Relaxed structures from a DFT study of the etch step (*O)Si(CH3)3 + HCl(g) → *OH + SiCl(CH3)3(g) (HCl breaking the last Si-O back bond) on α-cristobalite SiO2(101) with 4.9 single silanols per nm²

They can include metastable forms, forms that only their symmetry keeps from distorting, and reference structures, such as a clean host or a free molecule. Many lattices were held, and may come from another functional. Learned potentials proposed many of the starting structures, and made any amorphous part.

A slab (16 H, 64 O and 32 Si atoms), relaxed in r2SCAN+rVV10 with the first 40 atoms held:
112
Lattice="12.8567 0 0 -2.0524 12.6918 0 0 0 27.5" pbc="T T F"
H 7.08 2.814 6
H 3.353 5.987 6
H -0.375 9.16 6
H 8.755 12.333 6
H 1.73 0.184 6.474
H 10.859 3.357 6.474
H 7.132 6.53 6.474
H 3.405 9.703 6.474
O 5.86 1.102 7.332
O 2.133 4.275 7.332
O 11.262 7.448 7.332
O 7.535 10.621 7.332
Si 6.589 2.542 7.355
Si 2.862 5.715 7.355
Si -0.866 8.888 7.355
Si 8.264 12.061 7.355
Si 2.254 0.295 7.843
O 9.267 0.518 7.773
Si 11.383 3.467 7.843
O 5.539 3.691 7.773
Si 7.656 6.64 7.843
O 1.812 6.864 7.773
Si 3.929 9.813 7.843
O 10.941 10.037 7.773
O 0 2.816 7.898
O 9.129 5.989 7.898
O 5.402 9.162 7.898
O 1.675 12.335 7.898
Si 5.232 0.017 8.345
O 2.383 1.84 8.29
Si 1.505 3.19 8.345
O 11.512 5.013 8.29
Si 10.634 6.363 8.345
O 7.785 8.186 8.29
Si 6.907 9.536 8.345
O 4.058 11.358 8.29
O 7.806 2.577 8.414
O 4.078 5.75 8.414
O 0.351 8.923 8.414
O 9.481 12.096 8.414
Si 9.105 1.719 8.855
O 10.408 2.674 8.865
Si 5.378 4.892 8.854
O 6.681 5.848 8.865
Si 1.651 8.066 8.854
O 2.954 9.021 8.866
Si 10.78 11.238 8.854
O -0.774 12.194 8.866
O 5.25 0.659 9.823
O 1.523 3.832 9.824
O 10.653 7.005 9.824
O 6.925 10.177 9.824
O 8.91 1.148 10.355
O 5.183 4.322 10.354
O 1.456 7.495 10.354
O 10.586 10.666 10.354
O 0.043 2.181 11.237
O 9.173 5.354 11.236
O 5.446 8.526 11.237
O 1.718 11.7 11.234
Si 4.564 0.422 11.259
Si 0.837 3.595 11.26
Si 9.966 6.768 11.259
Si 6.239 9.94 11.26
O 3.55 1.637 11.581
O -0.176 4.811 11.581
O 8.952 7.983 11.581
O 5.226 11.156 11.581
Si 9.367 1.367 11.896
Si 5.64 4.539 11.895
Si 1.913 7.714 11.894
Si 11.043 10.885 11.895
O 10.838 0.762 12.159
O 7.111 3.936 12.158
O 3.385 7.109 12.157
O -0.342 10.281 12.157
O 9.483 2.934 12.268
O 5.756 6.107 12.268
O 2.029 9.281 12.266
O -1.699 12.453 12.266
O 5.718 0.44 12.394
Si 12.386 1.144 12.382
O 1.991 3.614 12.394
Si 8.659 4.317 12.383
O 11.12 6.787 12.394
Si 4.932 7.49 12.383
O 7.393 9.959 12.395
Si 1.205 10.664 12.381
Si 3.315 2.749 12.74
Si -0.412 5.924 12.739
Si 8.718 9.095 12.74
Si 4.991 12.268 12.74
O 8.308 0.58 12.835
O 4.581 3.753 12.835
O 0.854 6.928 12.834
O 9.985 10.097 12.835
O -0.231 1.839 13.839
O 8.898 5.013 13.839
O 5.171 8.184 13.84
O 1.446 11.36 13.837
O 2.967 2.011 14.15
O -0.761 5.186 14.149
O 8.369 8.356 14.15
H 0.677 1.792 14.175
H 9.805 4.965 14.177
H 6.077 8.136 14.178
H 2.352 11.31 14.175
O 4.643 11.53 14.15
H 3.332 1.129 14.294
H -0.391 4.307 14.298
H 8.735 7.475 14.295
H 5.011 10.65 14.296

A slab (16 H, 64 O and 32 Si atoms), relaxed in r2SCAN+rVV10 with the first 40 atoms held:
112
Lattice="12.8567 0 0 -2.0524 12.6918 0 0 0 27.5" pbc="T T F"
H 7.08 2.814 6
H 3.353 5.987 6
H -0.375 9.16 6
H 8.755 12.333 6
H 1.73 0.184 6.474
H 10.859 3.357 6.474
H 7.132 6.53 6.474
H 3.405 9.703 6.474
O 5.86 1.102 7.332
O 2.133 4.275 7.332
O 11.262 7.448 7.332
O 7.535 10.621 7.332
Si 6.589 2.542 7.355
Si 2.862 5.715 7.355
Si -0.866 8.888 7.355
Si 8.264 12.061 7.355
Si 2.254 0.295 7.843
O 9.267 0.518 7.773
Si 11.383 3.467 7.843
O 5.539 3.691 7.773
Si 7.656 6.64 7.843
O 1.812 6.864 7.773
Si 3.929 9.813 7.843
O 10.941 10.037 7.773
O 0 2.816 7.898
O 9.129 5.989 7.898
O 5.402 9.162 7.898
O 1.675 12.335 7.898
Si 5.232 0.017 8.345
O 2.383 1.84 8.29
Si 1.505 3.19 8.345
O 11.512 5.013 8.29
Si 10.634 6.363 8.345
O 7.785 8.186 8.29
Si 6.907 9.536 8.345
O 4.058 11.358 8.29
O 7.806 2.577 8.414
O 4.078 5.75 8.414
O 0.351 8.923 8.414
O 9.481 12.096 8.414
Si 1.646 8.065 8.85
Si 9.105 1.72 8.855
O 10.408 2.674 8.865
Si 5.377 4.893 8.855
O 6.681 5.848 8.866
O 2.955 9.014 8.868
Si 10.782 11.239 8.853
O -0.773 12.195 8.865
O 5.262 0.656 9.825
O 1.54 3.835 9.821
O 10.657 7.005 9.823
O 6.932 10.142 9.841
O 1.399 7.489 10.338
O 8.913 1.155 10.359
O 5.177 4.339 10.363
O 10.602 10.669 10.352
O 0.074 2.156 11.209
O 9.194 5.339 11.23
O 1.788 11.644 11.229
Si 4.598 0.385 11.265
Si 0.859 3.573 11.254
Si 9.986 6.755 11.264
O 5.46 8.512 11.295
Si 6.285 9.91 11.298
O 3.559 1.575 11.601
O -0.164 4.773 11.588
O 8.972 7.962 11.607
O 5.279 11.135 11.615
Si 9.39 1.366 11.895
Si 5.642 4.517 11.905
Si 1.905 7.663 11.864
Si 11.078 10.883 11.887
O 3.374 7.014 12.014
O 10.864 0.759 12.133
O 7.123 3.925 12.133
O -0.305 10.272 12.132
O 9.501 2.931 12.282
O 2.053 9.22 12.272
O -1.66 12.45 12.266
O 5.756 0.419 12.395
Si 12.413 1.133 12.363
O 2.016 3.579 12.387
Si 8.668 4.311 12.375
O 5.734 6.072 12.351
O 11.148 6.759 12.388
Si 4.888 7.448 12.37
O 7.439 9.915 12.428
Si 1.248 10.619 12.373
Si 3.328 2.702 12.744
Si -0.398 5.884 12.746
O 8.344 0.578 12.847
O 4.602 3.696 12.838
O 0.877 6.878 12.839
Si 8.783 9.072 12.782
O 10.023 10.11 12.83
Si 5.032 12.259 12.756
O -0.216 1.851 13.813
O 8.868 5.022 13.831
O 5.016 8.193 13.817
O 1.489 11.314 13.829
H 0.685 1.793 14.163
O 2.973 1.981 14.162
H 9.772 5.012 14.18
O -0.745 5.141 14.153
H 8.606 7.39 14.232
O 8.626 8.354 14.221
H 2.399 11.274 14.161
O 4.684 11.54 14.176
H 3.325 1.094 14.307
H -0.438 4.232 14.26
H 5.113 10.693 14.352
H 5.099 7.645 14.601

A slab (16 H, 64 O and 32 Si atoms), relaxed in r2SCAN+rVV10 with the first 40 atoms held:
112
Lattice="12.8567 0 0 -2.0524 12.6918 0 0 0 27.5" pbc="T T F"
H 7.08 2.814 6
H 3.353 5.987 6
H -0.375 9.16 6
H 8.755 12.333 6
H 1.73 0.184 6.474
H 10.859 3.357 6.474
H 7.132 6.53 6.474
H 3.405 9.703 6.474
O 5.86 1.102 7.332
O 2.133 4.275 7.332
O 11.262 7.448 7.332
O 7.535 10.621 7.332
Si 6.589 2.542 7.355
Si 2.862 5.715 7.355
Si -0.866 8.888 7.355
Si 8.264 12.061 7.355
Si 2.254 0.295 7.843
O 9.267 0.518 7.773
Si 11.383 3.467 7.843
O 5.539 3.691 7.773
Si 7.656 6.64 7.843
O 1.812 6.864 7.773
Si 3.929 9.813 7.843
O 10.941 10.037 7.773
O 0 2.816 7.898
O 9.129 5.989 7.898
O 5.402 9.162 7.898
O 1.675 12.335 7.898
Si 5.232 0.017 8.345
O 2.383 1.84 8.29
Si 1.505 3.19 8.345
O 11.512 5.013 8.29
Si 10.634 6.363 8.345
O 7.785 8.186 8.29
Si 6.907 9.536 8.345
O 4.058 11.358 8.29
O 7.806 2.577 8.414
O 4.078 5.75 8.414
O 0.351 8.923 8.414
O 9.481 12.096 8.414
Si 9.106 1.72 8.854
O 10.408 2.675 8.865
Si 5.378 4.892 8.854
O 6.681 5.848 8.866
Si 1.651 8.066 8.854
O 2.954 9.021 8.866
Si 10.78 11.238 8.854
O -0.773 12.194 8.866
O 5.249 0.659 9.824
O 1.522 3.833 9.823
O 10.653 7.006 9.823
O 6.921 10.177 9.825
O 8.915 1.15 10.355
O 5.184 4.317 10.352
O 1.458 7.494 10.354
O 10.585 10.668 10.354
O 0.043 2.183 11.237
O 9.165 5.361 11.234
O 5.44 8.534 11.243
O 1.716 11.702 11.237
Si 4.562 0.424 11.26
Si 0.835 3.598 11.258
Si 9.963 6.772 11.257
Si 6.236 9.946 11.263
O 3.548 1.64 11.58
O -0.179 4.813 11.58
O 8.953 7.99 11.579
O 5.228 11.165 11.587
Si 9.37 1.373 11.896
Si 5.64 4.539 11.892
Si 1.913 7.713 11.895
Si 11.043 10.887 11.894
O 10.84 0.768 12.165
O 7.111 3.935 12.159
O 3.383 7.108 12.164
O -0.343 10.281 12.156
O 9.487 2.942 12.263
O 5.755 6.107 12.256
O 2.027 9.281 12.264
O -1.698 12.455 12.264
O 5.716 0.445 12.395
Si 12.39 1.147 12.384
O 1.99 3.619 12.392
Si 8.659 4.322 12.381
O 11.116 6.788 12.394
Si 4.932 7.489 12.385
O 7.393 9.964 12.395
Si 1.204 10.664 12.383
Si 3.313 2.753 12.737
Si -0.415 5.925 12.738
Si 8.718 9.1 12.739
Si 4.99 12.279 12.743
O 8.308 0.592 12.835
O 4.581 3.754 12.833
O 0.851 6.928 12.833
O 9.984 10.102 12.836
O -0.22 1.84 13.84
O 8.899 5.016 13.837
O 5.177 8.168 13.846
O 1.443 11.357 13.84
O 2.959 2.018 14.148
O -0.765 5.187 14.148
O 8.371 8.36 14.148
H 0.691 1.799 14.167
H 9.809 4.969 14.17
H 6.088 8.126 14.174
H 2.349 11.305 14.179
O 4.64 11.551 14.158
H 3.336 1.143 14.302
H -0.394 4.309 14.296
H 8.742 7.481 14.295
H 5.047 10.695 14.338

A slab (16 H, 64 O and 32 Si atoms), relaxed in r2SCAN+rVV10 with the first 40 atoms held:
112
Lattice="12.8567 0 0 -2.0524 12.6918 0 0 0 27.5" pbc="T T F"
H 7.08 2.814 6
H 3.353 5.987 6
H -0.375 9.16 6
H 8.755 12.333 6
H 1.73 0.184 6.474
H 10.859 3.357 6.474
H 7.132 6.53 6.474
H 3.405 9.703 6.474
O 5.86 1.102 7.332
O 2.133 4.275 7.332
O 11.262 7.448 7.332
O 7.535 10.621 7.332
Si 6.589 2.542 7.355
Si 2.862 5.715 7.355
Si -0.866 8.888 7.355
Si 8.264 12.061 7.355
Si 2.254 0.294 7.843
O 9.266 0.518 7.774
Si 11.383 3.467 7.843
O 5.539 3.691 7.774
Si 7.656 6.64 7.843
O 1.812 6.864 7.774
Si 3.929 9.813 7.843
O 10.942 10.037 7.774
O 0 2.816 7.898
O 9.129 5.989 7.898
O 5.402 9.162 7.898
O 1.675 12.335 7.898
Si 5.232 0.017 8.345
O 2.383 1.84 8.29
Si 1.505 3.19 8.345
O 11.512 5.013 8.29
Si 10.634 6.363 8.345
O 7.785 8.186 8.29
Si 6.907 9.536 8.345
O 4.058 11.358 8.29
O 7.806 2.577 8.414
O 4.078 5.75 8.414
O 0.351 8.923 8.414
O 9.48 12.096 8.414
Si 9.106 1.719 8.855
O 10.408 2.675 8.866
Si 5.378 4.892 8.854
O 6.68 5.849 8.866
Si 1.651 8.065 8.854
O 2.954 9.022 8.866
Si 10.78 11.238 8.854
O -0.774 12.195 8.866
O 5.248 0.662 9.823
O 1.519 3.834 9.824
O 10.65 7.007 9.823
O 6.923 10.18 9.824
O 8.914 1.144 10.353
O 5.187 4.317 10.353
O 1.461 7.491 10.353
O 10.591 10.662 10.353
O 0.035 2.197 11.246
O 9.166 5.368 11.242
O 5.438 8.542 11.244
O 1.709 11.716 11.24
Si 4.559 0.435 11.259
Si 0.832 3.608 11.262
Si 9.962 6.78 11.26
Si 6.236 9.953 11.261
O 3.551 1.655 11.581
O -0.174 4.83 11.582
O 8.953 8 11.58
O 5.228 11.174 11.582
Si 9.371 1.372 11.892
Si 5.645 4.545 11.892
Si 1.918 7.72 11.892
Si 11.047 10.89 11.892
O 10.839 0.764 12.164
O 9.489 2.942 12.249
O 7.114 3.939 12.163
O 5.761 6.115 12.248
O 3.386 7.113 12.164
O 2.036 9.29 12.247
O -0.34 10.285 12.166
O -1.694 12.46 12.247
O 5.714 0.453 12.394
Si 12.388 1.148 12.385
O 1.988 3.629 12.396
Si 8.663 4.322 12.384
O 11.117 6.802 12.394
Si 4.935 7.495 12.385
O 7.391 9.973 12.396
Si 1.208 10.669 12.383
Si 3.315 2.767 12.74
Si -0.412 5.942 12.74
Si 8.717 9.111 12.74
Si 4.989 12.286 12.74
O 8.307 0.597 12.836
O 4.582 3.768 12.835
O 0.854 6.944 12.836
O 9.985 10.111 12.835
O -0.223 1.82 13.849
O 8.909 4.999 13.846
O 5.182 8.17 13.848
O 1.458 11.346 13.844
H 0.689 1.783 14.173
O 2.961 2.035 14.152
H 9.821 4.958 14.171
O -0.768 5.213 14.153
H 6.094 8.131 14.172
O 8.363 8.377 14.151
H 2.371 11.306 14.168
O 4.634 11.554 14.151
H 3.369 1.18 14.331
H -0.35 4.365 14.342
H 8.77 7.522 14.329
H 5.045 10.701 14.334

A slab (16 H, 64 O and 32 Si atoms), relaxed in r2SCAN+rVV10 with the first 40 atoms held:
112
Lattice="12.8567 0 0 -2.0524 12.6918 0 0 0 27.5" pbc="T T F"
H 7.08 2.814 6
H 3.353 5.987 6
H -0.375 9.16 6
H 8.755 12.333 6
H 1.73 0.184 6.474
H 10.859 3.357 6.474
H 7.132 6.53 6.474
H 3.405 9.703 6.474
O 5.86 1.102 7.332
O 2.133 4.275 7.332
O 11.262 7.448 7.332
O 7.535 10.621 7.332
Si 6.589 2.542 7.355
Si 2.862 5.715 7.355
Si -0.866 8.888 7.355
Si 8.264 12.061 7.355
Si 2.254 0.295 7.843
O 9.267 0.518 7.773
Si 11.383 3.467 7.843
O 5.539 3.691 7.773
Si 7.656 6.64 7.843
O 1.812 6.864 7.773
Si 3.929 9.813 7.843
O 10.941 10.037 7.773
O 0 2.816 7.898
O 9.129 5.989 7.898
O 5.402 9.162 7.898
O 1.675 12.335 7.898
Si 5.232 0.017 8.345
O 2.383 1.84 8.29
Si 1.505 3.19 8.345
O 11.512 5.013 8.29
Si 10.634 6.363 8.345
O 7.785 8.186 8.29
Si 6.907 9.536 8.345
O 4.058 11.358 8.29
O 7.806 2.577 8.414
O 4.078 5.75 8.414
O 0.351 8.923 8.414
O 9.481 12.096 8.414
Si 9.105 1.719 8.855
O 10.408 2.675 8.865
Si 5.379 4.893 8.853
O 6.681 5.849 8.865
Si 1.651 8.065 8.853
O 2.954 9.021 8.866
Si 10.781 11.238 8.854
O -0.774 12.194 8.866
O 5.242 0.656 9.827
O 1.522 3.831 9.824
O 10.653 7.007 9.823
O 6.929 10.18 9.822
O 1.456 7.484 10.348
O 8.911 1.148 10.355
O 5.188 4.325 10.355
O 10.589 10.663 10.353
O 0.046 2.18 11.241
O 9.181 5.352 11.236
O 5.44 8.533 11.227
Si 4.562 0.427 11.269
Si 0.835 3.596 11.26
Si 9.968 6.769 11.259
Si 6.238 9.944 11.255
O 1.708 11.711 11.253
O 3.56 1.651 11.598
O -0.179 4.812 11.581
O 8.95 7.981 11.583
O 5.227 11.161 11.575
Si 9.371 1.365 11.895
Si 5.648 4.55 11.893
Si 1.917 7.708 11.886
Si 11.045 10.88 11.894
O 3.389 7.104 12.15
O 10.842 0.759 12.154
O 7.117 3.942 12.162
O 2.034 9.278 12.243
O -0.343 10.272 12.162
O 9.486 2.932 12.267
O 5.768 6.119 12.261
O -1.696 12.448 12.261
O 5.722 0.441 12.399
Si 12.39 1.139 12.383
O 1.99 3.622 12.395
Si 8.667 4.318 12.384
O 11.124 6.793 12.392
Si 4.934 7.496 12.375
O 7.39 9.958 12.393
Si 1.205 10.656 12.387
Si 3.32 2.771 12.747
Si -0.41 5.926 12.738
Si 8.715 9.095 12.74
Si 4.995 12.267 12.739
O 8.312 0.579 12.835
O 4.585 3.775 12.836
O 0.86 6.925 12.831
O 9.982 10.097 12.833
O -0.228 1.826 13.842
O 8.911 5.012 13.84
O 5.169 8.197 13.83
O 1.449 11.314 13.856
O -0.765 5.194 14.149
O 4.655 11.521 14.147
H 0.677 1.773 14.182
O 2.964 2.06 14.169
H 9.821 4.97 14.169
H 6.075 8.147 14.169
O 8.365 8.361 14.151
H 2.36 11.273 14.183
H -0.377 4.326 14.315
H 8.734 7.482 14.3
H 5.009 10.632 14.275
H 3.426 1.248 14.401
